Relaxed surfaces of LaCeTiO5 (P21/m)

Miller indices refer to the conventional cell with roughly a = 6.2 Å, b = 3.9 Å, c = 10.1 Å, beta = 92.5°. A slab's termination, or an adsorbate's site, needn't be the most stable one. Unless it was free, the lattice is the bulk crystal's, which may come from another functional.

A (001) slab (4 Ce, 4 La, 20 O and 4 Ti atoms, net moment 4 μB), relaxed in r2SCAN:
32
Lattice="3.8676 0 0 0 6.2195 0 0 0 33.9298" pbc="T T F"
O 2.901 4.084 7.981
O 2.901 1.136 8.305
La 0.967 2.833 8.47
Ti 2.901 5.698 8.996
O 0.967 5.277 9.279
O 0.967 2.705 10.799
O 2.901 5.946 10.891
Ce 0.967 4.871 11.769
Ce 2.901 1.8 12.059
O 0.967 0.734 12.945
O 2.901 3.942 13.007
O 2.901 1.384 14.575
Ti 0.967 0.921 14.825
La 2.901 3.83 15.424
O 0.967 5.47 15.45
O 0.967 2.456 16.008
O 2.901 3.763 17.922
O 2.901 0.75 18.48
La 0.967 2.39 18.505
Ti 2.901 5.298 19.105
O 0.967 4.836 19.355
O 0.967 2.277 20.923
O 2.901 5.485 20.984
Ce 0.967 4.419 21.871
Ce 2.901 1.348 22.161
O 0.967 0.273 23.039
O 2.901 3.515 23.13
O 2.901 0.943 24.651
Ti 0.967 0.521 24.934
La 2.901 3.386 25.46
O 0.967 5.084 25.624
O 0.967 2.135 25.949
